Relaxed surfaces of Bi3Ti3O11 (Pn-3)

Miller indices refer to the conventional cell with roughly a = 9.2 Å. A slab's termination, or an adsorbate's site, needn't be the most stable one. Unless it was free, the lattice is the bulk crystal's, which may come from another functional.

A (100) slab (24 Bi, 88 O and 24 Ti atoms), relaxed in PBEsol with the first 72 atoms held:
136
Lattice="9.245 0 0 0 9.245 0 0 0 32.8308" pbc="T T F"
O 2.357 4.983 11.613
O 2.265 8.884 11.613
O 8.525 2.265 11.973
O 5.343 2.357 11.973
Bi 0 0 12.333
Bi 4.623 4.623 12.333
O 3.902 6.888 12.694
O 0.72 6.98 12.694
O 6.98 0.361 13.053
O 6.888 4.262 13.053
Ti 6.934 2.311 13.217
Bi 3.575 1.048 13.381
Bi 1.048 3.575 13.381
O 6.934 6.934 13.383
O 1.351 1.351 13.684
O 3.272 3.272 13.684
O 5.672 2.311 14.645
O 8.195 2.311 14.645
O 4.983 5.343 14.599
Ti 6.934 5.507 14.645
O 2.311 5.672 14.645
Ti 0.884 6.934 14.645
Ti 3.738 6.934 14.645
O 2.311 8.195 14.645
Ti 6.934 8.361 14.645
O 8.884 8.525 14.599
O 8.884 5.343 14.691
O 4.983 8.525 14.691
O 3.272 1.351 15.605
O 1.351 3.272 15.605
Bi 1.048 1.048 15.908
Bi 3.575 3.575 15.908
O 6.934 6.934 15.906
Ti 6.934 2.311 16.072
O 6.888 0.361 16.236
O 6.98 4.262 16.236
O 0.72 6.888 16.595
O 3.902 6.98 16.595
Bi 4.623 0 16.956
Bi 0 4.623 16.956
O 5.343 2.265 17.317
O 8.525 2.357 17.317
O 2.265 4.983 17.676
O 2.357 8.884 17.676
Ti 2.311 6.934 17.84
O 2.311 2.311 18.006
Bi 5.671 5.671 18.004
Bi 8.197 8.197 18.004
O 7.894 5.973 18.307
O 5.973 7.894 18.307
O 4.262 0.72 19.221
O 0.361 3.902 19.221
O 0.361 0.72 19.313
Ti 2.311 0.884 19.267
O 6.934 1.05 19.267
Ti 5.507 2.311 19.267
Ti 8.361 2.311 19.267
O 6.934 3.573 19.267
Ti 2.311 3.738 19.267
O 4.262 3.902 19.313
O 1.05 6.934 19.267
O 3.573 6.934 19.267
O 5.973 5.973 20.228
O 7.894 7.894 20.228
O 2.311 2.311 20.528
Bi 8.197 5.671 20.53
Bi 5.671 8.197 20.53
Ti 2.311 6.934 20.694
O 2.357 4.983 20.858
O 2.265 8.884 20.858
O 8.525 2.265 21.218
O 5.343 2.357 21.218
O 0.734 6.859 7.338
O 3.888 7.009 7.338
Bi 4.487 0.023 7.897
Bi 0.135 4.599 7.897
O 5.246 2.205 8.135
O 8.621 2.418 8.135
Ti 2.311 6.934 8.292
O 2.244 4.988 8.504
O 2.378 8.879 8.504
O 2.311 2.311 8.839
Bi 5.24 5.812 8.838
Bi 8.627 8.055 8.838
O 7.9 5.919 8.946
O 5.968 7.948 8.946
Ti 8.355 2.258 9.878
Ti 5.513 2.365 9.878
O 4.26 0.688 10.012
Ti 2.292 0.911 10.024
Ti 2.33 3.712 10.024
O 0.362 3.935 10.012
O 3.597 6.839 9.977
O 1.025 7.029 9.977
O 0.348 0.664 10.148
O 6.906 1.033 10.064
O 6.961 3.59 10.064
O 4.274 3.959 10.148
O 5.916 5.996 10.986
O 7.951 7.872 10.986
Bi 8.068 5.501 11.178
Bi 5.799 8.367 11.178
O 2.311 2.311 11.338
Ti 2.311 6.934 11.356
Bi 0.017 0.028 21.59
Bi 4.606 4.594 21.59
O 0.783 6.927 21.991
O 3.84 6.94 21.991
Ti 6.934 2.311 22.249
O 7.095 0.365 22.407
O 6.773 4.257 22.407
O 6.934 6.934 22.87
Bi 3.781 1.091 23
Bi 0.842 3.532 23
O 1.333 1.289 23.066
O 3.29 3.334 23.066
O 5.642 2.147 23.781
O 8.226 2.475 23.781
Ti 0.795 6.822 23.813
Ti 3.828 7.045 23.813
O 8.863 5.416 24.053
O 4.89 5.521 24.095
O 8.978 8.347 24.095
O 5.005 8.451 24.053
Ti 6.911 5.508 24.25
Ti 6.957 8.359 24.25
O 2.321 5.71 24.267
O 2.301 8.157 24.267
Ti 6.934 2.311 25.028
Bi 1.258 0.774 25.138
O 3.326 1.451 25.069
O 1.296 3.171 25.069
Bi 3.364 3.848 25.138
O 6.934 6.934 25.383
O 7.156 0.573 25.525
O 6.712 4.05 25.525

A (100) slab (24 Bi, 88 O and 24 Ti atoms), relaxed in PBEsol with the first 74 atoms held:
136
Lattice="9.245 0 0 0 9.245 0 0 0 33.0261" pbc="T T F"
O 2.311 2.311 11.807
Bi 8.197 5.671 11.809
Bi 5.671 8.197 11.809
Ti 2.311 6.934 11.973
O 2.357 4.983 12.137
O 2.265 8.884 12.137
O 8.525 2.265 12.496
O 5.343 2.357 12.496
Bi 0 0 12.857
Bi 4.623 4.623 12.857
O 3.902 6.888 13.217
O 0.72 6.98 13.217
O 6.98 0.361 13.577
O 6.888 4.262 13.577
Ti 6.934 2.311 13.741
Bi 3.575 1.048 13.905
Bi 1.048 3.575 13.905
O 6.934 6.934 13.907
O 1.351 1.351 14.207
O 3.272 3.272 14.207
O 4.983 5.343 15.122
O 8.884 8.525 15.122
O 5.672 2.311 15.168
O 8.195 2.311 15.168
O 8.884 5.343 15.214
Ti 6.934 5.507 15.168
O 2.311 5.672 15.168
Ti 0.884 6.934 15.168
Ti 3.738 6.934 15.168
O 2.311 8.195 15.168
Ti 6.934 8.361 15.168
O 4.983 8.525 15.214
O 3.272 1.351 16.128
O 1.351 3.272 16.128
Bi 1.048 1.048 16.431
Bi 3.575 3.575 16.431
O 6.934 6.934 16.429
Ti 6.934 2.311 16.595
O 6.888 0.361 16.759
O 6.98 4.262 16.759
O 0.72 6.888 17.118
O 3.902 6.98 17.118
Bi 4.623 0 17.479
Bi 0 4.623 17.479
O 5.343 2.265 17.84
O 8.525 2.357 17.84
O 2.265 4.983 18.199
O 2.357 8.884 18.199
Ti 2.311 6.934 18.363
O 2.311 2.311 18.529
Bi 5.671 5.671 18.527
Bi 8.197 8.197 18.527
O 7.894 5.973 18.83
O 5.973 7.894 18.83
O 4.262 0.72 19.744
O 0.361 3.902 19.744
O 0.361 0.72 19.836
Ti 2.311 0.884 19.79
O 6.934 1.05 19.79
Ti 5.507 2.311 19.79
Ti 8.361 2.311 19.79
O 6.934 3.573 19.79
Ti 2.311 3.738 19.79
O 4.262 3.902 19.836
O 1.05 6.934 19.79
O 3.573 6.934 19.79
O 5.973 5.973 20.751
O 7.894 7.894 20.751
O 2.311 2.311 21.052
Bi 8.197 5.671 21.054
Bi 5.671 8.197 21.054
Ti 2.311 6.934 21.218
O 2.357 4.983 21.382
O 2.265 8.884 21.382
O 6.45 0.652 7.094
O 7.417 3.971 7.094
Ti 6.934 2.311 7.719
O 0.697 6.793 7.913
O 3.926 7.074 7.913
Bi 9.179 4.715 8.298
Bi 4.689 9.153 8.298
O 8.465 2.089 8.696
O 5.402 2.534 8.696
Ti 2.311 6.934 8.892
O 2.388 5.034 9.073
O 2.234 8.833 9.073
O 2.311 2.311 9.307
Bi 5.262 5.75 9.383
Bi 8.606 8.118 9.383
O 7.868 5.95 9.527
O 5.999 7.917 9.527
O 4.275 0.723 10.465
Ti 2.322 0.898 10.474
Ti 2.3 3.724 10.474
O 0.347 3.899 10.465
O 6.877 1.05 10.649
Ti 5.519 2.304 10.563
Ti 8.348 2.319 10.563
O 6.99 3.572 10.649
O 3.62 6.895 10.568
O 1.002 6.972 10.568
O 0.329 0.649 10.733
O 4.294 3.973 10.733
O 5.958 5.978 11.55
O 7.91 7.889 11.55
O 8.523 2.262 21.734
O 5.344 2.36 21.734
Bi 0.053 0.161 22.04
Bi 4.57 4.462 22.04
O 3.826 6.905 22.558
O 0.797 6.963 22.558
O 7.118 0.339 22.959
O 6.75 4.283 22.959
O 6.934 6.934 23.169
Ti 6.934 2.311 23.254
Bi 3.884 1.096 23.555
O 1.316 1.296 23.579
O 3.306 3.327 23.579
Bi 0.738 3.526 23.555
O 5.608 2.081 24.435
O 8.259 2.542 24.435
Ti 6.94 5.585 24.431
Ti 0.822 6.896 24.365
Ti 3.8 6.971 24.365
Ti 6.928 8.282 24.431
O 8.835 5.437 24.568
O 5.033 8.43 24.568
O 4.973 5.516 24.713
O 8.894 8.351 24.713
O 2.334 5.715 24.812
O 2.288 8.153 24.812
O 3.298 1.429 25.618
O 1.325 3.193 25.618
Bi 1.227 0.87 25.653
Bi 3.395 3.752 25.653
O 6.934 6.934 25.674

A (110) slab (24 Bi, 88 O and 24 Ti atoms), relaxed in PBEsol with the first 56 atoms held:
136
Lattice="9.245 0 0 0 13.0744 0 0 0 27.7744" pbc="T T F"
O 0.361 2.111 11.637
O 4.262 2.176 11.572
O 8.884 8.648 11.637
O 4.983 8.713 11.572
Ti 2.311 2.259 11.72
Ti 6.934 8.797 11.72
O 6.934 2.377 11.838
O 2.311 4.16 11.838
O 2.311 8.914 11.838
O 6.934 10.698 11.838
O 2.265 0.254 11.965
O 6.98 6.791 11.965
Bi 0 0 12.73
Ti 5.507 3.269 12.73
Ti 8.361 3.269 12.73
Bi 0 6.537 12.73
Ti 0.884 9.806 12.73
Ti 3.738 9.806 12.73
O 2.265 6.283 13.494
O 6.98 12.82 13.494
O 2.311 2.377 13.621
O 6.934 4.16 13.621
O 6.934 8.914 13.621
O 2.311 10.698 13.621
Ti 2.311 4.278 13.739
Ti 6.934 10.815 13.739
O 0.361 4.426 13.822
O 8.884 10.964 13.822
O 4.262 4.361 13.887
O 4.983 10.898 13.887
O 5.343 1.922 14.141
O 8.525 1.857 14.076
O 0.72 8.394 14.076
O 3.902 8.459 14.141
Bi 3.575 0 14.212
Bi 5.671 6.537 14.212
O 1.351 0 14.64
O 7.894 6.537 14.64
Ti 6.934 1.009 14.989
Ti 2.311 7.546 14.989
O 2.357 4.033 15.744
O 6.888 10.57 15.744
O 5.672 0 15.998
O 8.195 0 15.998
O 3.272 1.358 15.998
Bi 1.048 1.787 15.998
Bi 4.623 3.269 15.998
Bi 8.197 4.751 15.998
O 5.973 5.179 15.998
O 1.05 6.537 15.998
O 3.573 6.537 15.998
O 5.973 7.896 15.998
Bi 8.197 8.324 15.998
Bi 4.623 9.806 15.998
Bi 1.048 11.288 15.998
O 3.272 11.716 15.998
O 3.656 1.374 7.296
O 4.392 11.292 7.366
O 7.116 0.449 7.479
O 8.264 8.317 7.488
O 0.728 2.178 7.74
Bi 5.136 0.036 7.945
Bi 3.807 6.675 7.918
O 5.248 8.702 7.86
O 1.484 6.447 8.042
Ti 2.089 1.304 8.412
Ti 6.91 7.883 8.487
O 5.766 6.326 9.035
Bi 8.073 1.721 9.098
Bi 0.654 8.08 9.128
Bi 4.313 10.084 9.195
O 2.29 10.599 9.21
O 7.117 3.888 9.308
O 0.988 13.065 9.29
O 3.254 8.058 9.43
O 3.557 0.015 9.521
O 5.822 1.339 9.538
O 3.315 5.241 9.48
O 8.219 6.63 9.46
O 5.921 11.641 9.518
Bi 4.714 3.356 9.64
Bi 1.155 4.766 9.557
O 2.44 2.58 9.728
O 7.069 9.132 9.804
Bi 8.16 11.197 9.796
Ti 7.018 5.437 10.309
Ti 2.24 12.123 10.35
O 7.822 0.007 10.773
O 1.307 6.569 10.828
O 3.871 11.084 11.236
Bi 5.655 0.037 11.347
O 5.425 4.64 11.286
Bi 3.449 6.846 11.348
O 0.632 11.22 11.347
O 8.564 4.73 11.395
O 6.873 2.472 16.24
O 2.216 9.022 16.236
Ti 2.353 5.577 17.026
Ti 6.876 12.092 16.98
O 7.976 6.539 17.392
O 1.288 13.051 17.41
O 3.877 4.621 17.838
O 0.743 4.669 17.919
Bi 3.497 0.284 18.026
Bi 5.792 6.752 18.019
Ti 2.303 8.621 18.02
O 5.387 11.153 17.957
O 8.515 11.167 18.022
O 4.949 2.193 18.174
O 4.2 8.685 18.189
Ti 6.878 2.116 18.337
O 9.021 2.055 18.326
O 7.026 4.081 18.274
O 7.068 0.217 18.419
O 2.184 10.457 18.418
O 2.276 6.8 18.478
O 0.325 8.546 18.512
O 6.821 8.715 18.673
O 2.431 2.151 18.782
Bi 9.211 0.035 19.186
Ti 0.898 3.409 19.26
Ti 3.803 3.54 19.322
Bi 9.188 6.442 19.276
Ti 8.359 9.909 19.345
Ti 5.428 9.974 19.339
O 7.097 6.14 19.967
O 2.262 12.637 20.013
O 6.968 2.305 20.091
O 2.328 4.207 20.135
Ti 6.949 4.249 20.071
Ti 2.266 10.884 20.175
O 6.896 10.574 20.262
O 5.12 4.103 20.428
O 8.881 4.07 20.397
O 3.952 10.178 20.474
O 0.491 10.368 20.526

A (111) slab (24 Bi, 88 O and 24 Ti atoms), relaxed in PBEsol with the first 64 atoms held:
136
Lattice="13.0744 0 0 6.5372 11.3228 0 0 0 26.0336" pbc="T T F"
Ti 12.065 4.357 10.858
Ti 16.343 8.27 10.858
Ti 10.815 10.018 10.858
O 13.074 2.744 10.954
O 11.218 6.183 11.032
O 15.185 6.623 11.032
O 12.82 9.839 11.032
O 8.914 9.951 10.954
O 17.235 9.951 10.954
O 5.179 2.99 11.128
O 7.896 2.99 11.128
O 6.537 5.343 11.128
Bi 0 0 11.202
O 8.459 0.227 11.448
O 2.504 3.883 11.448
O 8.648 7.212 11.448
O 4.361 0.374 11.863
O 10.57 3.59 11.863
O 4.68 7.359 11.863
O 10.898 0.963 12.28
O 1.922 1.403 12.28
O 6.791 8.957 12.28
Bi 6.537 1.711 12.412
Bi 4.751 4.806 12.412
Bi 8.324 4.806 12.412
O 13.074 4.804 12.411
O 10.698 8.921 12.411
O 15.451 8.921 12.411
Ti 14.084 3.192 12.506
Ti 8.797 8.853 12.506
Ti 16.343 10.601 12.506
O 13.074 7.549 12.688
O 6.537 3.774 13.346
Ti 3.269 0.722 13.527
Ti 10.815 2.47 13.527
Ti 5.528 8.131 13.527
O 4.16 2.402 13.623
O 8.914 2.402 13.623
O 6.537 6.519 13.623
Bi 11.288 6.517 13.622
Bi 14.861 6.517 13.622
Bi 13.074 9.611 13.622
O 12.82 2.366 13.754
O 17.69 9.92 13.754
O 8.713 10.36 13.754
O 14.931 3.964 14.17
O 9.042 7.733 14.17
O 15.25 10.949 14.17
O 10.964 4.111 14.585
O 17.107 7.439 14.585
O 11.152 11.096 14.585
Bi 0 0 14.832
O 13.074 5.98 14.906
O 11.716 8.333 14.906
O 14.433 8.333 14.906
O 6.791 1.483 15.002
O 4.426 4.7 15.002
O 8.394 5.14 15.002
O 2.377 1.372 15.079
O 10.698 1.372 15.079
O 6.537 8.578 15.079
Ti 8.797 1.304 15.175
Ti 3.269 3.052 15.175
Ti 7.546 6.966 15.175
O 0 0 7.426
O 15.718 5.784 8.105
O 10.224 6.141 8.105
O 13.281 10.721 8.105
O 5.328 2.543 8.268
O 8.208 3.342 8.268
O 6.076 5.437 8.268
Bi 13.202 2.091 8.443
Bi 8.284 10.167 8.443
Bi 17.737 10.388 8.443
Ti 5.594 0.71 8.573
Ti 9.663 4.489 8.573
Ti 4.355 6.123 8.573
O 9.238 0.195 8.935
O 2.087 3.225 8.935
O 8.287 7.903 8.935
O 11.111 3.536 9.174
O 17.531 7.855 9.174
O 10.581 11.255 9.174
Bi 6.537 3.774 9.462
O 1.393 0.731 9.597
O 11.745 0.841 9.597
O 6.474 9.751 9.597
Ti 15.184 4.963 9.703
O 13.335 5.186 9.665
Ti 9.78 7.014 9.703
O 10.898 8.504 9.665
O 14.99 8.956 9.665
Ti 14.259 10.669 9.703
O 6.52 0.959 10.045
O 4.108 5.197 10.045
O 8.984 5.167 10.045
Bi 9.788 1.789 10.454
Bi 3.192 1.951 10.454
Bi 13.074 7.549 10.476
Bi 6.631 7.582 10.454
Bi 12.981 3.74 15.579
Bi 6.537 3.774 15.557
Bi 16.419 9.371 15.579
Bi 9.823 9.534 15.579
O 15.504 6.126 15.988
O 10.627 6.156 15.988
O 13.092 10.364 15.988
Ti 5.353 0.654 16.33
Ti 9.832 4.309 16.33
Ti 4.427 6.36 16.33
O 13.138 1.572 16.436
O 4.622 2.367 16.369
O 8.713 2.819 16.369
O 6.276 6.137 16.369
O 7.867 10.482 16.436
O 18.219 10.592 16.436
Bi 13.074 7.549 16.572
O 9.031 0.068 16.86
O 2.081 3.468 16.86
O 8.5 7.787 16.86
O 11.325 3.42 17.098
O 17.525 8.097 17.098
O 10.374 11.128 17.098
Ti 15.256 5.199 17.46
Ti 9.949 6.833 17.46
Ti 14.018 10.613 17.46
Bi 1.874 0.935 17.591
Bi 11.328 1.156 17.591
Bi 6.409 9.232 17.591
O 13.536 5.886 17.765
O 11.404 7.98 17.765
O 14.284 8.78 17.765
O 6.331 0.602 17.929
O 9.387 5.182 17.929
O 3.893 5.539 17.929
O 0 0 18.608
